Relaxed structures from a DFT study of Cl on O's site in amorphous In-Ga-Zn oxide (In:Ga:Zn = 4:2:3)

They can include metastable forms and reference structures, such as a clean host or a free molecule. Learned potentials proposed many of the starting structures, and made any amorphous part.

A periodic cell (ClGa16In32O95Zn24, charge +1), relaxed in r2SCAN:
168
Lattice="12.9054 0 0 0 12.9054 0 0 0 12.9054" pbc="T T T"
O 11.208 9.005 0.03
O 11.11 4.078 0.099
Ga 11.357 5.899 0.081
O 11.887 12.051 0.102
O 9.384 1.696 0.179
O 8.502 10.464 0.35
O 0.209 6.566 0.429
O 2.452 4.28 0.552
In 9.195 8.41 0.694
In 0.343 8.71 0.736
In 6.315 10.704 0.696
O 6.627 1.005 0.819
O 5.135 6.117 0.838
In 11.251 1.041 0.881
Zn 6.202 2.862 1.012
O 0.508 1.32 1.083
O 10.004 6.546 1.162
Ga 3.104 0.055 1.338
O 3.455 1.873 1.295
O 2.397 8.912 1.27
Cl 6.83 8.188 1.419
In 10.81 10.743 1.352
O 4.569 11.84 1.421
Zn 8.291 0.456 1.545
Zn 1.575 2.892 1.508
O 7.869 3.958 1.588
Zn 3.75 5.062 1.775
O 9.943 12.489 2.038
O 12.715 10.182 2.143
O 5.243 3.869 2.419
In 6.524 5.636 2.405
Zn 0.809 6.118 2.627
O 9.719 9.282 2.6
O 6.968 11.415 2.602
O 12.047 5.301 2.758
O 2.695 6.183 2.906
O 11.476 1.706 3.017
Zn 4.248 2.202 3.083
Ga 8.48 3.192 3.13
Zn 2.521 8.327 3.054
Ga 5.323 12.087 3.128
O 2.418 12.859 3.066
In 10.19 6.184 3.249
In 0.565 0.886 3.325
O 8.524 1.372 3.396
O 1.147 3.026 3.404
O 8.132 6.344 3.484
O 0.577 7.875 3.579
In 8.144 10.039 3.682
O 5.499 0.87 3.786
In 11.964 3.57 3.863
Ga 0.004 10.38 3.918
In 10.243 0.162 4.027
O 9.858 4.083 3.964
O 12.239 12.138 4.092
O 6.501 8.874 4.165
O 4.209 11.131 4.205
O 5.476 5.881 4.386
O 7.224 3.386 4.58
Zn 7.054 1.346 4.737
O 3.893 3.166 4.714
Zn 3.518 6.361 4.721
O 3.294 8.319 4.829
Ga 2.781 12.247 4.843
Ga 5.471 4.086 4.931
O 9.088 11.442 4.969
Ga 12.482 7.72 5.117
O 11.82 9.457 5.084
O 11.011 6.611 5.195
In 7.171 7.169 5.164
O 1.422 10.841 5.174
O 1.348 0.887 5.348
In 4.979 9.55 5.336
In 1.956 3.393 5.481
Zn 8.836 4.071 5.702
O 12.8 3.733 5.753
O 10.902 0.7 5.924
O 8.634 8.561 6.032
O 2.546 5.408 6.066
In 12.705 12.472 6.224
In 10.176 10.04 6.297
O 8.228 5.722 6.402
O 6.392 10.857 6.435
O 3.633 12.814 6.367
In 2.145 9.294 6.499
O 7.95 1.13 6.6
O 0.72 7.726 6.635
Zn 7.887 12.053 6.561
O 5.791 4.023 6.745
O 9.982 3.215 6.952
In 9.846 6.851 7.014
O 6.171 7.61 7.028
O 3.969 9.872 7.127
Ga 9.822 1.42 7.184
Zn 2.394 1.027 7.322
Ga 1.718 6.292 7.445
Zn 4.766 11.649 7.354
O 11.599 11.12 7.463
Zn 6.979 2.559 7.575
O 2.519 2.997 7.622
In 11.875 3.889 7.571
O 10.731 8.483 7.689
In 7.28 9.338 7.656
O 8.8 10.869 7.835
In 6.658 5.706 7.934
O 0.77 0.03 7.963
Zn 4.299 3.617 7.986
O 0.571 5.189 8.386
O 10.826 5.547 8.516
In 12.328 9.334 8.521
O 1.395 9.917 8.476
O 2.798 7.136 8.683
O 10.375 0.757 8.801
O 5.478 2.174 8.799
O 7.784 3.945 8.761
Zn 10.261 11.584 8.985
O 12.561 2.65 9.098
O 8.142 6.778 9.127
O 5.447 12.003 9.1
O 2.957 0.663 9.216
O 5.207 4.92 9.236
Zn 12.369 0.735 9.28
In 1.969 11.771 9.401
Ga 4.718 0.683 9.586
In 1.55 3.291 9.572
Ga 12.275 6.02 9.719
O 6.89 9.488 9.783
O 0.034 7.714 9.861
In 9.238 5.088 9.956
Zn 3.916 6.107 9.98
In 2.03 8.555 10.121
O 11.198 10.032 10.153
In 6.512 3.365 10.357
Zn 5.223 10.57 10.441
O 10.13 3.296 10.538
Ga 7.334 7.78 10.463
O 3.243 10.38 10.461
O 0.378 12.426 10.604
O 2.917 4.421 10.671
O 9.56 12.105 10.746
O 7.497 1.555 10.818
In 9.584 1.255 10.877
O 0.09 4.695 10.947
Zn 10.838 8.343 11.04
O 5.832 7.005 11.129
O 10.867 6.361 11.154
In 8.334 10.589 11.164
O 4.723 1.077 11.402
O 1.672 2.098 11.44
Ga 11.775 3.333 11.378
O 8.773 8.428 11.448
O 2.974 7.168 11.515
Zn 12.291 10.927 11.495
O 7.93 4.71 11.631
O 11.868 1.527 11.689
O 6.518 11.665 11.716
O 0.988 9.625 11.82
Ga 6.417 0.595 11.953
Ga 0.752 0.601 12.145
In 3.525 2.763 12.113
In 1.683 5.599 12.065
O 5.468 3.608 12.216
Zn 6.228 5.459 12.243
O 4.859 9.612 12.499
Zn 4.596 7.705 12.608
In 2.866 10.351 12.652
O 2.175 12.325 12.821
Zn 9.124 3.676 12.875

A periodic cell (ClGa16In32O95Zn24, charge +1), relaxed in HSE06:
168
Lattice="12.9054 0 0 0 12.9054 0 0 0 12.9054" pbc="T T T"
O 11.191 9.015 0.033
O 11.096 4.116 0.095
Ga 11.344 5.933 0.072
O 11.845 12.038 0.099
O 9.425 1.693 0.169
O 8.441 10.461 0.345
O 0.201 6.58 0.421
O 2.445 4.287 0.547
In 9.178 8.43 0.698
In 0.329 8.72 0.721
In 6.283 10.709 0.699
O 6.648 1.027 0.805
In 11.276 1.022 0.878
O 5.17 6.122 0.855
Zn 6.203 2.881 1.004
O 0.52 1.313 1.078
O 10.02 6.585 1.183
Ga 3.091 0.066 1.336
O 3.454 1.882 1.294
O 2.363 8.936 1.264
In 10.814 10.743 1.364
O 4.567 11.874 1.42
Zn 8.318 0.493 1.527
Zn 1.593 2.886 1.526
Cl 6.829 8.196 1.457
O 7.876 3.959 1.603
Zn 3.756 5.079 1.761
O 9.948 12.489 2.043
O 12.701 10.168 2.142
O 5.247 3.878 2.417
In 6.526 5.635 2.43
Zn 0.795 6.135 2.628
O 9.699 9.322 2.579
O 6.931 11.406 2.6
O 12.049 5.279 2.775
O 2.691 6.184 2.902
O 11.498 1.696 3.017
Zn 2.502 8.323 3.044
Zn 4.26 2.216 3.093
Ga 8.481 3.196 3.143
Ga 5.307 12.111 3.123
O 2.414 12.865 3.064
In 0.569 0.878 3.338
In 10.194 6.154 3.251
O 8.54 1.378 3.397
O 1.157 3.008 3.424
O 8.138 6.327 3.503
O 0.567 7.873 3.587
In 8.133 10.07 3.648
O 5.505 0.88 3.793
In 11.979 3.554 3.868
Ga 12.897 10.373 3.914
In 10.249 0.152 4.022
O 9.871 4.067 3.967
O 12.237 12.132 4.09
O 6.546 8.882 4.215
O 4.205 11.146 4.198
O 5.493 5.88 4.4
O 7.229 3.385 4.588
Zn 7.07 1.351 4.733
O 3.895 3.192 4.721
Zn 3.526 6.376 4.713
O 3.314 8.332 4.804
Ga 2.759 12.238 4.844
Ga 5.481 4.091 4.951
O 9.09 11.421 4.962
Ga 12.47 7.727 5.124
O 11.797 9.453 5.06
O 11.005 6.612 5.186
In 7.192 7.165 5.188
O 1.42 10.811 5.152
O 1.331 0.83 5.348
In 4.98 9.571 5.304
In 1.97 3.439 5.49
Zn 8.859 4.072 5.707
O 12.812 3.726 5.753
O 10.889 0.68 5.918
O 2.553 5.426 6.071
O 8.644 8.524 6.101
In 12.686 12.46 6.224
In 10.174 10.013 6.296
O 8.245 5.711 6.421
O 6.389 10.845 6.447
O 3.617 12.797 6.364
In 2.153 9.293 6.478
O 7.958 1.115 6.609
O 0.75 7.728 6.604
Zn 7.899 12.027 6.559
O 5.806 4.012 6.757
O 10.006 3.2 6.95
In 9.856 6.844 7.019
O 6.196 7.577 7.051
O 3.974 9.85 7.094
Ga 9.829 1.411 7.184
Zn 2.375 1.014 7.315
Zn 4.755 11.634 7.349
Ga 1.715 6.306 7.446
O 11.588 11.107 7.445
Zn 6.977 2.537 7.593
O 2.525 2.994 7.62
In 11.884 3.894 7.565
O 10.821 8.447 7.628
In 7.264 9.327 7.653
O 8.803 10.834 7.825
In 6.676 5.689 7.949
O 0.756 0.003 7.958
Zn 4.313 3.607 7.994
O 0.564 5.203 8.378
O 10.823 5.534 8.521
In 12.334 9.354 8.528
O 1.399 9.912 8.466
O 2.792 7.136 8.69
O 10.381 0.749 8.803
O 5.478 2.166 8.816
O 7.786 3.928 8.773
Zn 10.239 11.575 8.979
O 12.587 2.653 9.062
O 5.425 12.002 9.099
O 2.952 0.627 9.2
O 5.22 4.918 9.245
O 8.148 6.751 9.158
Zn 12.379 0.747 9.271
In 1.953 11.759 9.398
Ga 4.702 0.679 9.589
In 1.545 3.312 9.564
Ga 12.268 6.03 9.716
O 0.039 7.717 9.845
O 6.89 9.484 9.779
In 9.239 5.063 9.956
Zn 3.906 6.099 9.972
In 2.024 8.547 10.117
O 11.202 10.045 10.141
In 6.514 3.356 10.362
Zn 5.206 10.573 10.435
O 10.143 3.281 10.536
Ga 7.342 7.783 10.463
O 3.223 10.368 10.462
O 0.388 12.439 10.609
O 2.901 4.429 10.666
O 9.506 12.107 10.725
O 7.501 1.559 10.833
In 9.58 1.25 10.874
O 0.082 4.702 10.945
Zn 10.816 8.366 11.046
O 10.867 6.378 11.148
O 5.849 7.014 11.144
In 8.294 10.602 11.178
O 4.721 1.101 11.395
O 1.703 2.108 11.416
Ga 11.766 3.349 11.404
O 2.96 7.163 11.517
O 8.765 8.449 11.455
Zn 12.297 10.941 11.493
O 7.936 4.691 11.626
O 11.899 1.548 11.702
O 6.484 11.671 11.721
O 0.977 9.623 11.813
Ga 6.405 0.6 11.952
Ga 0.782 0.632 12.128
In 3.528 2.783 12.112
In 1.673 5.601 12.064
O 5.463 3.619 12.205
Zn 6.243 5.463 12.242
O 4.83 9.618 12.524
Zn 4.604 7.704 12.599
In 2.842 10.349 12.643
O 2.176 12.325 12.819
Zn 9.126 3.673 12.885

A periodic cell (ClGa16In32O95Zn24, charge -1), relaxed in r2SCAN:
168
Lattice="12.9054 0 0 0 12.9054 0 0 0 12.9054" pbc="T T T"
O 11.141 4.06 0.129
Ga 11.37 5.895 0.071
O 11.696 11.905 0.121
O 9.393 1.601 0.205
O 0.201 6.57 0.303
O 8.096 10.076 0.496
O 2.481 4.306 0.601
In 0.288 8.678 0.604
O 5.102 6.191 0.749
In 6.082 10.652 0.757
In 11.228 0.873 0.894
O 6.609 1.12 0.852
In 8.532 7.952 0.882
Zn 6.276 3 1.023
O 0.508 1.261 1.065
O 10.132 6.565 1.222
O 2.283 8.985 1.211
Ga 3.019 0.078 1.326
O 3.426 1.889 1.301
In 10.689 10.486 1.346
O 4.527 11.944 1.431
Zn 1.552 2.885 1.49
Zn 8.199 0.395 1.638
O 7.975 3.961 1.566
Zn 3.787 5.178 1.806
O 12.617 10.047 2.096
O 9.803 12.259 2.098
In 6.687 5.938 2.238
Cl 5.19 8.733 2.234
O 5.339 4.027 2.443
O 9.564 9.067 2.536
O 6.941 11.605 2.573
O 12.197 5.378 2.848
O 11.469 1.642 2.988
Zn 4.305 2.32 3.002
O 2.734 6.307 2.965
Zn 0.843 6.362 3.017
Zn 2.749 8.422 2.955
O 2.377 12.787 3.046
Ga 8.548 3.2 3.108
Ga 5.284 12.224 3.129
In 0.541 0.809 3.325
In 10.306 6.261 3.298
O 8.585 1.368 3.409
O 1.159 2.949 3.392
In 8.199 10.235 3.497
O 8.247 6.4 3.568
O 5.501 0.989 3.804
In 12.017 3.556 3.804
O 9.946 4.08 3.927
O 0.59 8.11 3.917
Ga 0.03 10.139 3.867
In 10.285 0.084 4.021
O 12.261 12.028 4.04
O 4.236 11.232 4.236
O 5.575 5.988 4.37
O 6.838 9.056 4.47
O 3.926 3.282 4.625
O 7.308 3.405 4.555
Zn 7.102 1.391 4.73
Ga 5.562 4.165 4.798
Zn 3.647 6.445 4.768
O 3.394 8.39 4.802
Ga 2.728 12.243 4.869
O 11.628 9.513 5.006
O 9.072 11.438 4.998
In 7.276 7.189 5.234
O 1.397 10.788 5.19
O 1.334 0.779 5.336
O 11.006 6.534 5.28
In 5.056 9.632 5.281
In 2.019 3.461 5.437
Ga 12.318 7.832 5.48
O 12.861 3.722 5.709
Zn 8.943 4.077 5.667
O 10.928 0.609 5.941
O 2.642 5.432 6.068
In 12.703 12.292 6.182
In 10.121 10.017 6.346
O 8.26 5.657 6.436
O 8.684 8.453 6.428
O 3.569 12.782 6.424
In 2.214 9.26 6.463
O 6.354 10.938 6.524
O 7.979 1.131 6.598
Zn 7.885 12.061 6.565
O 5.808 3.996 6.659
O 0.864 7.691 6.685
O 10.053 3.165 6.931
O 6.157 7.558 7.059
O 4.034 9.832 7.116
Ga 9.855 1.374 7.186
In 9.836 6.802 7.17
Zn 2.307 1.029 7.304
O 11.229 8.27 7.279
Zn 4.71 11.641 7.415
Zn 6.976 2.55 7.543
In 11.942 3.862 7.529
Ga 1.795 6.263 7.474
O 11.553 11.063 7.53
O 2.524 2.991 7.57
In 7.174 9.358 7.692
Zn 4.319 3.592 7.897
In 6.669 5.652 7.907
O 8.768 10.861 7.855
O 0.721 12.877 7.929
O 0.621 5.149 8.384
O 1.392 9.904 8.433
O 10.859 5.469 8.547
In 12.33 9.312 8.598
O 2.892 7.099 8.694
O 10.323 0.694 8.841
O 5.467 2.147 8.768
O 7.796 3.895 8.76
O 12.604 2.585 9.034
O 8.205 6.724 9.117
Zn 10.172 11.522 9.056
O 2.877 0.708 9.237
Zn 12.322 0.685 9.239
O 5.212 4.858 9.192
O 5.377 12.017 9.164
In 1.912 11.769 9.372
Ga 4.649 0.709 9.602
In 1.572 3.268 9.565
Ga 12.301 5.975 9.737
O 0.087 7.651 9.831
O 6.854 9.471 9.807
In 9.258 5.003 9.974
Zn 3.994 6.097 10.013
In 2.06 8.53 10.058
O 11.06 9.916 10.12
In 6.491 3.346 10.351
Ga 7.31 7.734 10.405
O 3.192 10.408 10.393
Zn 5.192 10.579 10.475
O 10.145 3.215 10.587
O 0.308 12.385 10.604
O 2.93 4.42 10.677
O 7.476 1.541 10.843
O 9.465 12.009 10.835
In 9.547 1.179 10.921
O 0.102 4.625 10.934
O 5.794 6.954 11.037
O 10.854 6.294 11.13
Zn 10.647 8.269 11.139
In 8.237 10.5 11.337
O 4.704 1.132 11.41
Ga 11.787 3.286 11.433
O 1.677 2.133 11.462
O 2.955 7.181 11.505
O 8.672 8.339 11.496
Zn 12.176 10.85 11.498
O 7.949 4.654 11.622
O 11.878 1.475 11.716
O 0.946 9.627 11.7
O 6.491 11.699 11.819
Ga 6.384 0.625 12.012
Ga 0.759 0.626 12.088
In 3.541 2.818 12.148
In 1.696 5.591 12.071
O 5.483 3.657 12.217
Zn 6.316 5.506 12.27
O 4.792 9.631 12.314
Zn 4.575 7.731 12.575
In 2.775 10.348 12.557
O 11.211 9.01 12.829
O 2.156 12.338 12.768
Zn 9.167 3.611 12.888

A periodic cell (ClGa16In32O95Zn24, charge -1), relaxed in HSE06:
168
Lattice="12.9054 0 0 0 12.9054 0 0 0 12.9054" pbc="T T T"
O 11.123 4.093 0.123
Ga 11.361 5.922 0.064
O 11.707 11.915 0.134
O 9.424 1.598 0.19
O 0.197 6.583 0.281
O 8.009 10.048 0.471
O 2.48 4.309 0.595
In 0.292 8.68 0.594
O 6.631 1.138 0.837
O 5.114 6.208 0.758
In 6.043 10.671 0.751
In 11.247 0.874 0.893
In 8.511 7.958 0.897
Zn 6.283 3.018 1.016
O 0.521 1.264 1.067
O 10.173 6.625 1.246
O 2.274 9.003 1.198
Ga 3.013 0.087 1.333
O 3.431 1.895 1.307
In 10.718 10.499 1.361
O 4.532 11.975 1.445
Zn 1.573 2.882 1.516
Zn 8.212 0.406 1.636
O 7.991 3.956 1.576
Zn 3.8 5.189 1.797
O 12.617 10.015 2.106
O 9.818 12.27 2.09
In 6.722 5.96 2.231
Cl 5.199 8.753 2.236
O 5.353 4.037 2.442
O 9.529 9.127 2.496
O 6.932 11.607 2.575
O 12.212 5.354 2.876
Zn 2.802 8.411 2.916
O 11.489 1.633 2.991
Zn 4.323 2.333 3.015
O 2.735 6.312 2.961
O 2.372 12.786 3.049
Ga 8.554 3.202 3.118
Zn 0.84 6.377 3.058
Ga 5.286 12.235 3.137
In 0.542 0.795 3.335
In 10.316 6.219 3.301
O 8.599 1.372 3.41
O 1.169 2.93 3.418
In 8.169 10.237 3.498
O 8.266 6.378 3.599
O 5.509 0.994 3.816
In 12.035 3.536 3.82
O 9.964 4.058 3.931
O 0.565 8.104 3.944
Ga 0.02 10.117 3.876
In 10.289 0.071 4.014
O 12.255 12.016 4.039
O 4.241 11.238 4.238
O 5.589 5.991 4.38
O 6.835 9.042 4.482
O 3.929 3.314 4.629
O 7.319 3.407 4.562
Zn 7.119 1.398 4.729
Ga 5.576 4.175 4.805
Zn 3.653 6.452 4.763
O 3.399 8.396 4.786
Ga 2.714 12.227 4.869
O 11.598 9.501 4.995
O 9.062 11.427 4.985
In 7.286 7.181 5.245
O 1.389 10.767 5.181
O 1.311 0.734 5.337
O 10.999 6.529 5.28
In 5.051 9.635 5.268
In 2.031 3.494 5.451
Ga 12.3 7.833 5.489
O 12.872 3.714 5.719
Zn 8.962 4.083 5.672
O 10.91 0.588 5.934
O 2.627 5.453 6.068
In 12.689 12.286 6.179
In 10.112 10.011 6.337
O 8.689 8.445 6.44
In 2.208 9.255 6.444
O 3.559 12.77 6.415
O 8.272 5.654 6.454
O 6.353 10.914 6.531
O 7.982 1.12 6.609
Zn 7.885 12.043 6.565
O 5.821 3.991 6.665
O 0.863 7.7 6.681
O 10.071 3.149 6.928
O 6.186 7.539 7.076
O 4.022 9.819 7.086
Ga 9.86 1.363 7.187
In 9.844 6.798 7.164
Zn 2.294 1.013 7.303
O 11.231 8.261 7.274
Zn 4.701 11.626 7.405
In 11.946 3.864 7.53
Ga 1.78 6.276 7.478
O 11.547 11.046 7.502
Zn 6.973 2.537 7.561
O 2.53 2.986 7.571
In 7.178 9.346 7.69
O 8.77 10.843 7.844
Zn 4.332 3.583 7.902
In 6.683 5.641 7.918
O 0.705 12.857 7.927
O 0.611 5.155 8.383
O 1.383 9.898 8.427
O 10.853 5.464 8.548
In 12.327 9.314 8.582
O 2.878 7.099 8.698
O 10.326 0.683 8.843
O 5.466 2.142 8.784
O 7.795 3.887 8.772
O 12.625 2.587 9.008
O 8.204 6.706 9.139
Zn 10.158 11.508 9.058
O 2.877 0.665 9.22
Zn 12.332 0.694 9.241
O 5.222 4.86 9.196
O 5.363 12.015 9.157
In 1.889 11.755 9.37
Ga 4.638 0.702 9.603
In 1.563 3.283 9.565
Ga 12.291 5.98 9.738
O 0.081 7.652 9.808
O 6.859 9.467 9.8
In 9.256 4.99 9.975
Zn 3.984 6.092 10.004
In 2.046 8.525 10.052
O 11.077 9.931 10.099
In 6.492 3.344 10.355
Ga 7.321 7.738 10.408
O 3.172 10.397 10.381
Zn 5.175 10.578 10.466
O 10.149 3.206 10.582
O 0.315 12.391 10.614
O 2.915 4.422 10.674
O 9.428 12.005 10.833
In 9.541 1.173 10.92
O 7.48 1.55 10.85
O 0.093 4.629 10.935
O 5.804 6.967 11.042
O 10.851 6.309 11.126
Zn 10.64 8.294 11.141
In 8.201 10.507 11.348
O 4.707 1.152 11.401
O 1.705 2.127 11.442
Ga 11.774 3.3 11.45
O 2.939 7.173 11.498
O 8.674 8.356 11.497
Zn 12.176 10.847 11.509
O 7.948 4.644 11.614
O 11.902 1.496 11.726
O 0.948 9.617 11.693
O 6.466 11.712 11.818
Ga 6.378 0.635 12.007
Ga 0.775 0.639 12.087
In 3.54 2.827 12.149
In 1.691 5.587 12.072
O 5.477 3.664 12.207
Zn 6.314 5.515 12.265
O 4.759 9.646 12.318
In 2.755 10.352 12.539
Zn 4.57 7.733 12.557
O 11.238 9.066 12.806
O 2.163 12.338 12.776
Zn 9.164 3.605 12.888
